Relaxed structures: In0.9375Ga0.0625As/In0.75Al0.25P on AlAs0.375Sb0.625(001)

Each layer is strained to the substrate's lattice, and an alloy is one quasirandom cell.

Bulk In0.75Al0.25P, strained in its (001) plane (4 Al, 12 In and 16 P atoms), relaxed in r2SCAN+rVV10:
32
Lattice="8.4527 0 0 0 8.4527 0 0 0 11.0862" pbc="T T T"
In 4.243 0.02 0.668
In 8.434 0.021 0.654
Al 4.245 4.21 0.674
In 8.436 4.207 0.656
P 2.226 4.214 1.987
P 6.228 4.227 2.018
P 2.12 0.007 2.073
P 6.332 8.451 2.105
In 2.172 2.131 3.486
In 6.281 2.133 3.494
In 2.175 6.318 3.493
In 6.285 6.319 3.501
P 0.002 2.122 4.824
P 8.448 6.331 4.856
P 4.225 2.112 5.031
P 4.241 6.34 5.06
Al 4.241 0.018 6.279
In 8.431 0.018 6.267
Al 4.242 4.207 6.268
In 8.431 4.209 6.26
P 2.215 4.225 7.527
P 2.224 0.001 7.562
P 6.221 0.103 7.649
P 6.233 4.123 7.616
In 2.167 2.131 8.981
Al 6.284 2.133 8.979
In 2.171 6.321 8.979
In 6.285 6.322 8.977
P 8.349 2.116 10.244
P 0.001 6.34 10.331
P 4.331 2.219 10.395
P 4.229 6.236 10.485

A superlattice of the two layers (5 Al, 24 As, 1 Ga, 42 In and 24 P atoms), relaxed in r2SCAN:
96
Lattice="8.4527 0 0 0 8.4527 0 0 0 35.0903" pbc="T T T"
In 0.008 4.228 0.814
In 4.218 4.226 0.825
In 0.008 8.45 0.774
In 4.218 8.451 0.815
As 6.351 0.002 2.328
As 6.343 4.223 2.345
As 2.102 0.011 2.353
As 2.11 4.215 2.371
In 2.109 2.109 3.927
In 6.345 2.108 3.884
In 2.109 6.343 3.882
In 6.344 6.343 3.87
As 4.232 6.341 5.409
As 8.448 6.34 5.417
As 4.25 2.111 5.453
As 8.43 2.112 5.462
In 4.253 4.248 6.976
In 8.427 4.248 6.982
In 4.253 8.431 6.976
In 8.427 8.431 6.982
As 2.115 0 8.475
As 2.115 4.226 8.479
As 6.34 4.326 8.575
As 6.339 8.353 8.571
In 2.113 2.11 10.009
In 6.341 2.11 10.01
In 2.113 6.342 10.009
Ga 6.341 6.343 10.01
As 4.326 6.344 11.444
As 0 2.103 11.547
As 4.228 2.109 11.539
As 8.354 6.35 11.452
In 4.249 4.252 13.028
In 8.432 4.251 13.028
In 4.249 8.427 13.044
In 8.431 8.428 13.069
As 2.113 4.249 14.542
As 6.341 4.231 14.59
As 2.128 8.432 14.585
As 6.325 8.449 14.633
In 2.135 2.134 16.096
In 6.319 2.133 16.146
In 2.136 6.32 16.135
In 6.318 6.32 16.155
As 0.016 2.112 17.638
As 0.007 6.341 17.65
As 4.211 2.225 17.707
As 4.22 6.23 17.719
In 4.219 0.001 19.124
In 0.007 0 19.182
In 0.006 4.226 19.176
Al 4.219 4.227 19.156
P 2.238 4.237 20.509
P 6.215 4.228 20.485
P 2.14 8.442 20.594
P 6.313 8.45 20.57
In 2.182 2.13 21.975
In 6.271 2.13 21.965
In 2.184 6.321 22.02
In 6.274 6.321 21.977
P 8.449 2.123 23.292
P 8.435 6.331 23.34
P 4.23 2.113 23.517
P 4.254 6.339 23.561
In 8.426 0.022 24.738
In 8.426 4.207 24.735
Al 4.244 0.021 24.76
Al 4.245 4.206 24.75
P 2.223 0.001 26.028
P 2.215 4.225 25.996
P 6.219 0.105 26.122
P 6.231 4.121 26.091
In 2.172 2.13 27.442
Al 6.281 2.132 27.443
In 2.176 6.322 27.442
In 6.28 6.323 27.441
P 8.348 2.114 28.683
P 0 6.341 28.777
P 4.334 2.217 28.861
P 4.23 6.238 28.957
In 4.248 0.024 30.226
In 8.43 0.025 30.171
Al 4.248 4.206 30.222
In 8.432 4.203 30.168
P 2.207 4.202 31.5
P 2.099 0.019 31.596
P 6.353 0.002 31.649
P 6.245 4.222 31.55
In 2.127 2.137 33.016
In 6.327 2.138 33.037
In 2.129 6.313 32.975
In 6.328 6.313 33.028
P 0.007 2.134 34.445
P 0.017 6.317 34.431
P 4.22 2.116 34.477
P 4.212 6.335 34.465
